Relaxed point defects in Zn2Ti3O8 (P4332)

Each is one defect in a periodic cell, named by the atoms that it adds and removes. Nearby atoms may have rearranged, and its site needn't be the most stable one. Unless it was free, the lattice is the bulk crystal's, which may come from another functional.

Sb in place of one Ti atom (O64SbTi23Zn16, atomic moments summing to 0.9 μB), loosely relaxed in r2SCAN:
104
Lattice="8.3751 8.3751 0 8.3751 0 -8.3751 0 8.3751 -8.3751" pbc="T T T"
Zn 14.581 14.737 -14.706
Zn 10.524 10.522 -14.619
Ti 7.409 9.431 -13.707
O 13.475 13.474 -13.732
Ti 13.746 11.626 -13.641
O 7.208 7.471 -13.467
O 9.282 9.547 -13.484
O 11.659 11.649 -13.476
Ti 11.517 13.73 -13.52
Zn 8.405 12.536 -12.516
O 7.478 9.281 -11.652
O 11.381 9.573 -11.678
O 13.509 11.405 -11.658
O 11.411 13.462 -11.661
Ti 7.306 7.222 -11.617
Ti 9.538 9.26 -11.583
Ti 11.689 11.516 -11.494
O 7.435 5.378 -11.38
O 5.367 7.444 -11.377
O 9.294 7.448 -11.404
O 9.542 11.384 -11.369
Zn 6.335 10.412 -10.526
Zn 14.731 10.412 -10.513
Zn 10.424 6.213 -10.406
Zn 10.44 14.617 -10.436
O 7.189 7.191 -9.564
O 9.342 9.522 -9.572
O 11.404 11.612 -9.573
O 7.467 3.287 -9.538
Ti 5.136 7.331 -9.518
Ti 13.478 7.361 -9.526
O 7.439 11.674 -9.514
Ti 7.224 5.134 -9.415
Sb 9.421 11.459 -9.355
Ti 7.158 13.595 -9.414
Ti 9.424 3.043 -9.321
O 9.282 5.1 -9.282
O 5.372 5.368 -9.301
O 3.285 7.21 -9.282
O 11.637 7.231 -9.287
O 5.357 9.284 -9.283
O 13.723 9.308 -9.283
O 9.305 13.473 -9.285
Zn 8.316 8.309 -8.428
Zn 12.487 4.238 -8.311
Zn 4.13 4.254 -8.309
O 9.542 3.281 -7.468
O 7.47 5.353 -7.462
O 5.1 7.464 -7.463
O 13.46 7.482 -7.47
O 7.463 13.779 -7.469
O 1.188 7.209 -7.444
O 9.557 7.194 -7.439
Ti 5.243 9.528 -7.432
Ti 13.603 9.534 -7.432
O 9.5 11.672 -7.423
Ti 3.057 7.434 -7.328
Ti 11.402 7.448 -7.327
O 7.184 0.938 -7.184
O 5.11 3.009 -7.185
Ti 9.321 5.235 -7.223
O 2.988 5.377 -7.179
O 11.375 5.382 -7.188
O 3.286 9.284 -7.209
O 7.201 9.308 -7.194
O 11.644 9.295 -7.211
O 5.123 11.382 -7.205
Ti 9.304 13.68 -7.161
Zn 6.234 6.334 -6.334
Zn 10.525 10.525 -6.214
O 5.369 1.189 -5.366
O 9.559 5.112 -5.37
O 3.261 7.193 -5.37
O 11.636 7.2 -5.369
O 5.386 9.57 -5.378
O 1.173 5.129 -5.348
O 5.104 5.101 -5.345
Ti 7.444 9.422 -5.345
Ti 5.332 3.243 -5.231
O 7.183 3.011 -5.109
O 3.279 3.285 -5.094
Ti 3.162 5.343 -5.122
O 7.21 7.465 -5.095
O 9.289 9.534 -5.093
O 7.209 11.387 -5.131
Zn 4.263 8.433 -4.257
Zn 4.239 0.062 -4.238
Zn 0.049 4.129 -4.109
O 3.003 1.187 -3.254
O 5.096 3.027 -3.27
O 3.037 5.103 -3.277
O 7.471 9.288 -3.281
Ti 7.326 7.242 -3.248
Ti 9.528 9.321 -3.135
O 1.189 3.005 -3.001
Ti 3.245 3.141 -3.034
O 7.437 5.388 -2.989
O 5.371 7.457 -3
O 9.285 7.469 -3.015
O 0.932 1.191 -1.18
O 3.005 3.26 -1.186
O 7.189 7.206 -1.171
O 5.332 5.385 -0.925
Zn 8.322 8.348 -0.044

Sb in place of one Ti atom (O128SbTi47Zn32, charge -1), relaxed in r2SCAN:
208
Lattice="8.3751 -8.3751 -8.3751 8.3751 8.3751 -8.3751 8.3751 -8.3751 8.3751" pbc="T T T"
O 15.545 -0.92 -13.504
Zn 12.639 0.09 -12.607
O 19.778 -3.282 -11.663
Ti 15.704 -1.202 -11.67
O 15.847 0.858 -11.682
O 13.464 3.014 -11.662
O 17.639 -1.053 -11.601
Ti 11.63 -5.224 -11.388
Ti 19.995 -5.237 -11.417
O 15.77 -3.053 -11.391
O 13.729 -0.944 -11.381
Ti 11.622 3.145 -11.415
Zn 14.707 1.994 -10.565
Zn 10.41 -2.144 -10.4
Zn 18.764 -2.139 -10.434
Zn 10.416 6.226 -10.411
O 19.762 -5.117 -9.567
O 15.554 -1.235 -9.6
O 11.382 3.259 -9.565
O 11.367 -5.124 -9.541
O 15.85 -5.114 -9.531
Ti 13.505 -1.067 -9.541
Ti 15.587 -3.267 -9.431
O 13.716 -7.45 -9.286
Ti 9.411 -5.33 -9.312
Ti 17.806 -5.343 -9.325
O 17.65 -3.283 -9.288
O 13.741 -3.023 -9.299
O 11.658 -1.166 -9.276
O 13.733 0.888 -9.287
Ti 9.421 3.04 -9.32
Zn 16.657 -0.146 -8.421
Zn 12.493 -4.132 -8.307
O 13.457 -9.266 -7.47
O 9.523 -5.091 -7.466
O 17.921 -5.107 -7.475
O 7.462 -3.013 -7.459
O 15.843 -3.033 -7.466
O 13.476 -0.913 -7.468
O 9.539 3.27 -7.472
O 7.473 5.343 -7.47
Ti 13.609 -7.216 -7.44
Ti 21.984 -7.211 -7.444
O 9.562 -1.177 -7.437
O 17.93 -1.205 -7.404
Ti 13.62 1.141 -7.443
O 9.557 7.187 -7.445
Ti 11.408 -9.312 -7.334
Ti 19.778 -9.307 -7.314
Ti 11.415 -0.947 -7.322
O 11.649 -7.467 -7.218
O 20.036 -7.452 -7.219
O 15.568 -7.438 -7.188
O 23.932 -7.436 -7.203
O 13.501 -5.37 -7.206
O 21.88 -5.359 -7.198
Ti 17.691 -3.158 -7.221
Ti 9.309 -3.137 -7.21
O 11.362 -2.998 -7.182
O 19.749 -3.003 -7.184
O 11.663 0.903 -7.213
O 15.594 0.928 -7.197
O 13.497 2.99 -7.193
Ti 9.323 5.231 -7.23
O 11.375 5.372 -7.197
Zn 14.564 -10.385 -6.314
Zn 14.605 -2.044 -6.333
Zn 10.52 -6.225 -6.235
Zn 18.903 -6.231 -6.224
Zn 10.524 2.14 -6.231
O 11.643 -9.575 -5.381
O 20.049 -9.526 -5.359
O 13.76 -7.185 -5.389
O 22.118 -7.168 -5.389
O 9.544 -3.272 -5.365
O 17.933 -3.268 -5.374
O 11.632 -1.196 -5.368
O 5.366 1.188 -5.367
O 13.764 1.181 -5.381
O 9.559 5.096 -5.384
Ti 7.441 -7.34 -5.348
Ti 15.81 -7.321 -5.342
O 13.474 -3.273 -5.343
Ti 7.427 1.042 -5.333
O 17.953 -11.429 -5.225
O 9.272 -7.259 -5.181
Ti 5.349 -5.13 -5.24
Ti 13.72 -5.123 -5.243
Ti 5.337 3.261 -5.213
Ti 11.513 -11.422 -5.138
Ti 19.89 -11.359 -5.077
O 15.574 -9.274 -5.08
O 17.66 -7.21 -5.091
O 7.194 -5.375 -5.102
O 15.574 -5.366 -5.14
O 11.667 -5.09 -5.124
O 20.03 -5.09 -5.096
Ti 11.51 -3.05 -5.116
O 7.21 -0.913 -5.084
O 15.589 -0.912 -5.091
O 9.279 1.156 -5.103
O 7.184 2.996 -5.114
O 11.66 3.272 -5.1
Zn 12.652 -8.338 -4.269
Zn 12.623 0.05 -4.251
Zn 4.237 0.052 -4.236
Zn 16.828 -12.596 -4.141
Zn 8.45 -4.276 -4.093
Zn 16.801 -4.245 -4.131
Zn 8.433 4.12 -4.136
O 15.843 -7.458 -3.276
O 11.406 -7.229 -3.3
O 13.494 -5.367 -3.321
O 11.355 -3.297 -3.283
O 19.776 -3.272 -3.281
O 7.479 0.902 -3.281
O 15.842 0.904 -3.277
O 11.38 1.179 -3.267
O 5.101 3.019 -3.256
O 13.467 3.02 -3.281
O 19.823 -11.639 -3.227
Ti 15.704 -9.517 -3.233
Ti 9.559 -7.55 -3.177
O 19.745 -7.185 -3.248
Ti 7.333 -1.165 -3.23
Ti 15.699 -1.148 -3.24
Ti 17.895 -7.425 -3.136
Ti 11.621 -5.277 -3.052
Ti 9.533 0.929 -3.143
O 17.942 -13.742 -2.997
O 15.814 -11.367 -2.998
O 13.746 -9.308 -2.989
O 17.658 -9.271 -3.001
O 9.573 -5.473 -3.001
O 17.936 -5.371 -2.998
O 7.487 -2.999 -2.982
O 15.817 -2.999 -3.008
O 5.369 -0.938 -3.007
O 9.297 -0.915 -3.008
O 13.744 -0.935 -3.003
O 9.568 2.996 -3.004
Zn 14.697 -6.329 -2.142
Zn 6.349 2.027 -2.148
Zn 10.395 -2.187 -2.005
O 9.369 -7.592 -1.336
O 17.672 -15.555 -1.173
O 15.83 -13.463 -1.163
O 15.556 -9.555 -1.177
O 17.678 -7.183 -1.174
O 7.288 -5.058 -1.152
O 11.56 -5.124 -1.223
O 15.836 -5.09 -1.163
O 7.176 -1.157 -1.19
O 15.563 -1.183 -1.19
Ti 5.122 -1.037 -1.157
O 9.319 1.186 -1.189
Ti 13.495 -9.418 -1.143
Ti 13.494 -1.039 -1.149
Ti 15.597 -11.613 -1.043
Ti 7.221 -3.227 -1.001
Ti 15.597 -3.24 -1.05
O 17.65 -11.651 -0.901
O 13.75 -11.374 -0.925
O 11.645 -9.56 -0.907
O 13.72 -7.462 -0.895
O 17.657 -3.281 -0.909
O 5.349 -2.96 -0.913
O 13.754 -2.992 -0.919
O 11.649 -1.178 -0.904
O 3.268 -1.141 -0.914
O 13.712 0.918 -0.921
Sb 9.421 -5.476 -0.8
O 9.27 -3.277 -0.806
Zn 8.323 -0.045 -0.054
Zn 16.692 -8.425 -0.045
Zn 4.145 -4.137 0.05
Zn 16.689 -0.056 -0.049
Zn 12.505 -12.503 0.055
Zn 12.513 -4.087 0.104
O 13.452 -9.274 0.915
O 7.436 -2.977 0.949
O 13.474 -0.891 0.89
Ti 13.596 -7.212 0.955
O 9.571 -1.099 0.98
Ti 11.397 -9.318 1.051
O 11.622 -7.457 1.168
O 15.553 -7.443 1.192
O 13.485 -5.367 1.208
O 11.37 -2.974 1.238
O 9.467 -4.942 1.313
Ti 9.283 -3.099 1.272
Zn 14.594 -10.405 2.045
Zn 14.58 -2.048 2.007
Zn 10.557 -6.23 2.241
O 13.473 -11.652 3.03
O 11.627 -9.564 3.007
Ti 7.444 -7.331 3.04
O 5.096 -3.291 3.029
O 13.489 -3.274 3.039
Ti 5.346 -5.138 3.139
Ti 11.518 -11.415 3.243
O 9.286 -7.251 3.3
O 7.196 -5.372 3.281
O 11.663 -5.055 3.329
O 11.375 -7.189 5.128
Ti 9.527 -7.434 5.253
O 9.284 -9.281 5.362
Zn 6.337 -6.334 6.224

Rh in place of one Ti atom (O64RhTi23Zn16, charge -1), loosely relaxed in r2SCAN:
104
Lattice="8.3751 8.3751 0 8.3751 0 -8.3751 0 8.3751 -8.3751" pbc="T T T"
Zn 14.6 14.702 -14.716
Zn 10.517 10.519 -14.594
Ti 7.454 9.411 -13.716
O 13.472 13.47 -13.719
Ti 13.695 11.619 -13.593
O 7.199 7.449 -13.468
O 9.272 9.516 -13.504
O 11.657 11.663 -13.486
Ti 11.511 13.697 -13.503
Zn 8.4 12.523 -12.55
O 7.459 9.259 -11.67
O 13.446 11.394 -11.651
O 11.378 13.469 -11.658
Ti 7.319 7.217 -11.625
O 11.371 9.556 -11.644
Ti 9.52 9.295 -11.458
O 9.534 11.358 -11.479
O 7.427 5.366 -11.374
O 5.358 7.442 -11.364
O 9.271 7.437 -11.415
Ti 11.586 11.497 -11.378
Zn 6.336 10.385 -10.537
Zn 14.698 10.422 -10.524
Zn 10.418 6.225 -10.419
Zn 10.446 14.641 -10.427
O 7.194 7.192 -9.557
O 9.349 9.508 -9.607
O 7.464 3.284 -9.538
Ti 5.141 7.334 -9.507
Ti 13.525 7.309 -9.523
O 7.369 11.637 -9.507
O 11.473 11.598 -9.546
Ti 7.223 5.135 -9.418
Rh 9.421 11.522 -9.43
Ti 7.261 13.467 -9.402
Ti 9.423 3.033 -9.316
O 9.282 5.093 -9.289
O 5.379 5.373 -9.288
O 3.292 7.229 -9.274
O 11.669 7.191 -9.288
O 5.343 9.285 -9.275
O 13.733 9.278 -9.282
O 9.311 13.569 -9.264
Zn 8.333 8.372 -8.438
Zn 12.524 4.244 -8.329
Zn 4.131 4.25 -8.293
O 9.541 3.279 -7.474
O 7.475 5.353 -7.461
O 9.567 7.197 -7.461
O 5.104 7.473 -7.457
O 13.47 7.463 -7.468
O 7.474 13.741 -7.462
O 1.2 7.22 -7.424
Ti 5.232 9.528 -7.425
Ti 13.614 9.516 -7.437
O 9.497 11.709 -7.417
Ti 3.021 7.434 -7.318
Ti 11.417 7.429 -7.335
O 7.186 0.918 -7.192
O 5.126 2.99 -7.192
Ti 9.328 5.245 -7.24
O 3.013 5.387 -7.165
O 11.378 5.372 -7.197
O 3.285 9.286 -7.201
O 7.191 9.307 -7.177
O 11.653 9.274 -7.211
O 5.116 11.375 -7.186
Ti 9.324 13.562 -7.194
Zn 6.232 6.339 -6.33
Zn 10.511 10.54 -6.281
O 5.365 1.176 -5.381
O 9.553 5.13 -5.392
O 3.272 7.189 -5.354
O 11.632 7.177 -5.375
O 5.376 9.564 -5.37
O 1.198 5.133 -5.339
O 5.113 5.082 -5.347
Ti 7.429 9.427 -5.332
Ti 5.329 3.222 -5.242
O 7.178 2.992 -5.135
O 3.278 3.278 -5.096
Ti 3.157 5.345 -5.122
O 7.211 7.469 -5.084
O 9.281 9.556 -5.104
O 7.176 11.383 -5.096
Zn 4.241 0.049 -4.249
Zn 4.248 8.441 -4.234
Zn 0.053 4.133 -4.126
O 2.997 1.178 -3.259
O 5.09 3.004 -3.283
O 3.046 5.094 -3.271
O 7.469 9.288 -3.278
Ti 7.334 7.22 -3.229
Ti 9.52 9.329 -3.151
O 1.19 3.004 -2.997
Ti 3.246 3.137 -3.043
O 7.468 5.375 -3.001
O 5.372 7.438 -3
O 9.293 7.482 -3.037
O 0.928 1.189 -1.184
O 3.007 3.258 -1.19
O 7.189 7.201 -1.197
O 5.399 5.37 -0.927
Zn 8.325 8.306 -0.051

Rh in place of one Ti atom (O64RhTi23Zn16, charge +3, atomic moments summing to 1.9 μB), loosely relaxed in r2SCAN:
104
Lattice="8.3751 8.3751 0 8.3751 0 -8.3751 0 8.3751 -8.3751" pbc="T T T"
Zn 14.604 14.717 -14.708
Zn 10.524 10.527 -14.615
Ti 7.422 9.415 -13.725
O 13.466 13.475 -13.733
Ti 13.743 11.634 -13.649
O 7.217 7.471 -13.466
O 9.3 9.541 -13.463
Ti 11.513 13.738 -13.504
O 11.662 11.634 -13.444
Zn 8.399 12.537 -12.52
Ti 7.316 7.217 -11.611
O 7.494 9.282 -11.633
Ti 9.522 9.277 -11.573
O 11.38 9.573 -11.618
O 13.504 11.413 -11.638
O 11.413 13.446 -11.648
Ti 11.696 11.502 -11.476
O 7.45 5.379 -11.371
O 5.375 7.443 -11.375
O 9.303 7.466 -11.374
O 9.53 11.396 -11.353
Zn 6.332 10.395 -10.536
Zn 14.743 10.403 -10.517
Zn 10.419 6.199 -10.403
Zn 10.448 14.616 -10.448
O 7.188 7.188 -9.561
O 7.472 3.28 -9.535
Ti 5.126 7.325 -9.526
Ti 13.472 7.368 -9.538
O 9.32 9.594 -9.53
O 7.488 11.638 -9.518
O 11.352 11.613 -9.543
Ti 7.217 5.126 -9.412
Rh 9.418 11.466 -9.38
Ti 7.154 13.572 -9.409
Ti 9.426 3.026 -9.312
O 9.279 5.087 -9.27
O 5.367 5.368 -9.3
O 3.277 7.207 -9.277
O 11.643 7.219 -9.288
O 5.355 9.285 -9.283
O 13.724 9.292 -9.289
O 9.319 13.44 -9.306
Zn 8.303 8.314 -8.411
Zn 12.484 4.237 -8.313
Zn 4.137 4.254 -8.298
O 9.544 3.282 -7.464
O 7.466 5.349 -7.459
O 9.56 7.194 -7.455
O 5.082 7.47 -7.462
O 13.467 7.466 -7.478
O 9.519 11.619 -7.506
O 7.468 13.705 -7.481
O 1.172 7.183 -7.446
Ti 5.243 9.528 -7.441
Ti 13.601 9.533 -7.434
Ti 3.051 7.449 -7.326
Ti 11.403 7.437 -7.328
O 7.196 0.931 -7.188
O 5.121 3 -7.191
Ti 9.31 5.232 -7.216
O 2.97 5.353 -7.194
O 11.378 5.38 -7.174
O 3.276 9.284 -7.215
O 7.19 9.314 -7.19
O 11.655 9.288 -7.218
O 5.122 11.385 -7.194
Ti 9.32 13.67 -7.189
Zn 6.224 6.334 -6.338
Zn 10.534 10.509 -6.222
O 5.39 1.185 -5.376
O 1.168 5.091 -5.38
O 5.094 5.095 -5.351
O 9.565 5.111 -5.362
O 3.256 7.183 -5.377
O 11.63 7.199 -5.364
O 5.378 9.576 -5.376
Ti 7.441 9.424 -5.341
Ti 5.342 3.244 -5.227
O 7.191 2.996 -5.115
O 3.286 3.276 -5.101
Ti 3.155 5.33 -5.127
O 7.215 7.459 -5.1
O 9.286 9.55 -5.1
O 7.198 11.382 -5.119
Zn 4.248 8.428 -4.255
Zn 4.256 0.058 -4.242
Zn 0.052 4.126 -4.109
O 3.01 1.177 -3.258
O 5.104 3.026 -3.273
O 3.012 5.089 -3.287
Ti 7.33 7.223 -3.267
O 7.47 9.267 -3.289
Ti 9.543 9.31 -3.139
O 1.19 2.991 -2.995
Ti 3.254 3.128 -3.029
O 7.434 5.366 -2.978
O 5.378 7.455 -3.004
O 9.28 7.457 -3.017
O 0.931 1.177 -1.189
O 3.003 3.257 -1.188
O 7.184 7.161 -1.166
O 5.343 5.361 -0.95
Zn 8.32 8.331 -0.062

Rh in place of one Ti atom (O64RhTi23Zn16, atomic moments summing to 1 μB), loosely relaxed in r2SCAN:
104
Lattice="8.3751 8.3751 0 8.3751 0 -8.3751 0 8.3751 -8.3751" pbc="T T T"
Zn 14.589 14.712 -14.708
Zn 10.522 10.515 -14.598
Ti 7.457 9.415 -13.712
O 13.473 13.464 -13.724
Ti 13.716 11.619 -13.62
O 7.21 7.451 -13.472
O 9.28 9.538 -13.478
O 11.661 11.649 -13.471
Ti 11.509 13.705 -13.501
Zn 8.411 12.516 -12.525
O 7.469 9.257 -11.665
O 11.379 9.558 -11.656
O 11.395 13.458 -11.659
Ti 7.32 7.208 -11.626
O 13.473 11.397 -11.646
Ti 9.526 9.28 -11.463
O 7.432 5.361 -11.376
O 5.365 7.436 -11.372
O 9.28 7.437 -11.403
O 9.531 11.365 -11.4
Ti 11.639 11.483 -11.422
Zn 6.341 10.383 -10.539
Zn 14.718 10.409 -10.519
Zn 10.417 6.208 -10.416
Zn 10.443 14.616 -10.43
O 7.188 7.181 -9.559
O 9.345 9.511 -9.589
O 11.403 11.601 -9.567
O 7.468 3.276 -9.538
Ti 5.142 7.323 -9.52
Ti 13.501 7.33 -9.529
O 7.433 11.642 -9.53
Ti 7.222 5.125 -9.417
Rh 9.403 11.512 -9.391
Ti 7.222 13.531 -9.4
Ti 9.427 3.03 -9.317
O 9.281 5.085 -9.283
O 5.373 5.362 -9.296
O 3.29 7.215 -9.276
O 11.659 7.195 -9.29
O 5.354 9.279 -9.278
O 13.729 9.278 -9.285
O 9.298 13.55 -9.253
Zn 8.329 8.345 -8.44
Zn 4.115 4.244 -8.315
Zn 12.504 4.239 -8.32
O 9.547 3.271 -7.473
O 7.473 5.342 -7.462
O 9.563 7.186 -7.453
O 5.101 7.466 -7.462
O 13.466 7.463 -7.473
O 9.521 11.694 -7.467
O 7.464 13.73 -7.46
O 1.192 7.213 -7.424
Ti 5.24 9.519 -7.431
Ti 13.612 9.517 -7.431
Ti 3.045 7.435 -7.324
Ti 11.41 7.426 -7.33
O 7.189 0.923 -7.188
O 5.11 2.991 -7.2
Ti 9.324 5.233 -7.232
O 2.998 5.377 -7.177
O 11.376 5.369 -7.188
O 3.286 9.281 -7.206
O 7.196 9.303 -7.183
O 11.652 9.272 -7.212
O 5.123 11.373 -7.193
Ti 9.315 13.639 -7.186
Zn 6.232 6.329 -6.335
Zn 10.513 10.529 -6.267
O 5.372 1.18 -5.382
O 1.187 5.113 -5.356
O 5.106 5.08 -5.352
O 9.556 5.113 -5.38
O 3.271 7.181 -5.366
O 11.633 7.178 -5.372
O 5.382 9.562 -5.376
Ti 7.434 9.417 -5.335
Ti 5.333 3.221 -5.241
O 7.181 2.996 -5.123
O 3.279 3.272 -5.1
Ti 3.164 5.334 -5.125
O 7.215 7.458 -5.092
O 9.284 9.548 -5.105
O 7.187 11.378 -5.113
Zn 4.246 0.05 -4.25
Zn 4.253 8.428 -4.246
Zn 0.054 4.124 -4.12
O 3.002 1.174 -3.259
O 5.096 3.004 -3.281
O 3.04 5.089 -3.279
O 7.471 9.277 -3.281
Ti 7.337 7.22 -3.246
Ti 9.529 9.319 -3.149
O 1.193 2.994 -2.999
Ti 3.248 3.132 -3.041
O 7.458 5.372 -2.988
O 5.377 7.438 -3
O 9.291 7.469 -3.031
O 0.933 1.182 -1.187
O 3.009 3.254 -1.192
O 7.189 7.188 -1.186
O 5.383 5.362 -0.929
Zn 8.322 8.324 -0.054

Rh in place of one Ti atom (O128RhTi47Zn32, charge +1, atomic moments summing to 1.9 μB), relaxed in r2SCAN:
208
Lattice="8.3751 -8.3751 -8.3751 8.3751 8.3751 -8.3751 8.3751 -8.3751 8.3751" pbc="T T T"
O 15.568 0.928 -15.566
O 13.754 1.184 -13.747
O 15.585 -0.91 -13.462
Zn 12.615 0.052 -12.616
O 19.775 -3.281 -11.655
Ti 15.693 -1.158 -11.612
O 13.476 3.023 -11.644
Ti 11.617 -5.242 -11.413
Ti 19.995 -5.238 -11.412
O 15.819 -3 -11.378
O 13.749 -0.927 -11.371
Ti 11.623 3.141 -11.408
Zn 14.718 2.023 -10.535
Zn 18.797 -2.163 -10.404
Zn 10.416 -2.149 -10.412
O 17.679 -7.186 -9.559
O 11.383 -5.12 -9.565
O 19.754 -5.118 -9.563
O 15.571 -1.179 -9.558
O 11.379 3.256 -9.561
O 15.836 -5.091 -9.537
Ti 13.51 -1.044 -9.516
Ti 15.602 -3.243 -9.414
O 13.726 -7.465 -9.282
O 22.101 -7.466 -9.28
Ti 9.422 -5.341 -9.319
Ti 17.797 -5.337 -9.315
O 9.283 -3.282 -9.279
O 17.655 -3.283 -9.277
O 13.753 -2.999 -9.3
O 11.66 -1.164 -9.284
O 13.733 0.916 -9.279
Ti 9.422 3.036 -9.317
Zn 16.701 -0.037 -8.42
Zn 12.507 -4.129 -8.325
Zn 20.882 -4.134 -8.319
Zn 12.493 4.237 -8.31
O 9.54 -5.098 -7.47
O 17.913 -5.098 -7.467
O 7.471 -3.025 -7.461
O 15.845 -3.023 -7.46
O 13.471 -0.902 -7.466
O 9.539 3.277 -7.469
O 7.465 5.35 -7.464
Ti 13.609 -7.229 -7.427
Ti 21.985 -7.222 -7.434
O 9.566 -1.183 -7.446
Ti 13.612 1.156 -7.429
Ti 11.406 -9.322 -7.323
Ti 19.801 -9.31 -7.326
Ti 11.413 -0.94 -7.33
O 11.655 -7.472 -7.212
O 20.026 -7.466 -7.209
O 15.563 -7.445 -7.185
O 13.493 -5.375 -7.191
O 21.868 -5.377 -7.19
Ti 9.319 -3.139 -7.228
Ti 17.695 -3.14 -7.22
O 11.38 -3.002 -7.181
O 7.191 0.929 -7.188
O 11.653 0.906 -7.211
O 15.571 0.942 -7.186
O 13.495 3.003 -7.192
Ti 9.313 5.232 -7.224
Zn 14.589 -10.411 -6.325
Zn 22.98 -10.416 -6.333
Zn 14.601 -2.038 -6.333
Zn 10.523 -6.229 -6.242
Zn 18.899 -6.22 -6.222
Zn 10.522 2.147 -6.226
O 11.63 -9.564 -5.369
O 20.009 -9.569 -5.372
O 13.749 -7.185 -5.373
O 9.559 -3.257 -5.375
O 13.469 -3.285 -5.351
O 17.936 -3.257 -5.372
O 11.63 -1.185 -5.363
O 13.75 1.19 -5.376
O 9.554 5.117 -5.375
Ti 7.418 -7.33 -5.347
Ti 15.812 -7.334 -5.334
Ti 13.73 -5.13 -5.252
Ti 7.431 1.049 -5.341
Ti 5.336 -5.128 -5.231
Ti 5.333 3.235 -5.237
Ti 11.509 -11.417 -5.126
Ti 19.901 -11.42 -5.123
O 15.589 -9.288 -5.093
O 9.284 -7.218 -5.111
O 17.657 -7.212 -5.099
O 7.187 -5.375 -5.119
O 15.566 -5.366 -5.118
O 11.652 -5.108 -5.081
O 20.038 -5.095 -5.09
Ti 11.511 -3.024 -5.135
O 7.214 -0.918 -5.096
O 15.585 -0.909 -5.094
O 9.278 1.165 -5.098
O 7.184 3.003 -5.118
O 11.655 3.28 -5.094
Zn 12.63 -8.331 -4.245
Zn 4.243 0.053 -4.244
Zn 12.622 0.062 -4.242
Zn 16.797 -12.628 -4.118
Zn 8.411 -4.223 -4.144
Zn 16.811 -4.241 -4.127
Zn 8.428 4.13 -4.132
O 19.776 -11.653 -3.281
O 7.488 -7.471 -3.277
O 15.847 -7.471 -3.284
O 11.386 -7.192 -3.256
O 19.754 -7.193 -3.256
O 13.475 -5.345 -3.263
O 11.399 -3.299 -3.281
O 19.776 -3.278 -3.28
Ti 7.333 -1.146 -3.257
O 7.464 0.9 -3.279
O 11.373 1.18 -3.256
O 5.09 3.019 -3.282
O 13.467 3.021 -3.276
Ti 15.709 -9.53 -3.239
Ti 9.538 -7.469 -3.194
Ti 15.702 -1.152 -3.247
Ti 17.906 -7.433 -3.138
Ti 11.651 -5.251 -3.088
Ti 9.525 0.947 -3.142
O 15.819 -11.377 -3
O 9.296 -9.29 -3.016
O 13.751 -9.309 -3
O 17.665 -9.282 -3.023
O 9.537 -5.388 -3.022
O 17.942 -5.376 -2.999
O 7.445 -3 -2.983
O 15.818 -3.001 -3.004
O 5.375 -0.93 -2.996
O 9.285 -0.906 -3.025
O 13.741 -0.933 -3
O 9.561 2.998 -3
Zn 6.337 2.044 -2.151
Zn 14.725 -6.346 -2.143
Zn 10.433 -2.136 -2.059
Zn 18.783 -2.154 -2.041
O 17.681 -15.565 -1.183
O 15.841 -13.469 -1.163
O 15.564 -9.563 -1.187
Ti 13.507 -9.425 -1.152
O 9.308 -7.175 -1.205
O 17.679 -7.188 -1.183
O 11.361 -5.138 -1.173
O 15.84 -5.096 -1.162
O 7.191 -1.2 -1.174
O 15.556 -1.192 -1.187
Ti 13.507 -1.05 -1.154
Ti 5.113 -1.029 -1.152
O 7.482 -5.108 -1.143
Ti 15.599 -11.62 -1.043
Rh 9.422 -5.268 -1.013
Ti 7.193 -3.193 -1.03
Ti 15.596 -3.249 -1.047
O 13.751 -11.381 -0.927
O 11.658 -9.539 -0.913
O 13.724 -7.464 -0.91
O 9.307 -3.259 -0.893
O 17.652 -3.282 -0.905
O 5.368 -3.018 -0.937
O 13.743 -3.012 -0.929
O 3.277 -1.163 -0.915
O 11.657 -1.162 -0.906
Zn 16.696 -8.431 -0.054
Zn 16.695 -0.06 -0.061
Zn 8.32 -0.039 -0.053
Zn 12.501 -4.121 0.072
O 9.562 -9.555 0.925
O 13.468 -9.28 0.904
Ti 13.607 -7.227 0.938
O 9.535 -5.076 0.893
O 7.457 -3.026 0.911
O 1.186 -1.182 0.931
O 9.56 -1.17 0.937
O 5.094 -0.908 0.904
O 13.465 -0.909 0.911
Ti 11.412 -9.321 1.045
O 11.375 -11.375 1.188
O 11.648 -7.471 1.152
O 13.486 -5.377 1.178
Ti 9.307 -3.087 1.187
O 2.997 -2.997 1.19
O 11.356 -3.004 1.189
Zn 14.598 -10.415 2.033
Zn 10.517 -6.236 2.13
O 13.478 -11.657 3.026
O 11.634 -9.563 3.003
Ti 7.432 -7.326 3.04
O 13.748 -7.19 2.996
O 5.093 -3.281 3.028
O 9.547 -3.266 3.008
O 13.469 -3.286 3.021
Ti 5.336 -5.13 3.144
Ti 11.517 -11.41 3.247
O 9.281 -7.206 3.274
O 7.185 -5.368 3.258
O 11.648 -5.099 3.273
O 7.468 -7.47 5.094
O 11.374 -7.196 5.117
Ti 9.524 -7.436 5.234
O 9.283 -9.284 5.351
O 9.564 -5.379 5.377
Zn 6.337 -6.336 6.228
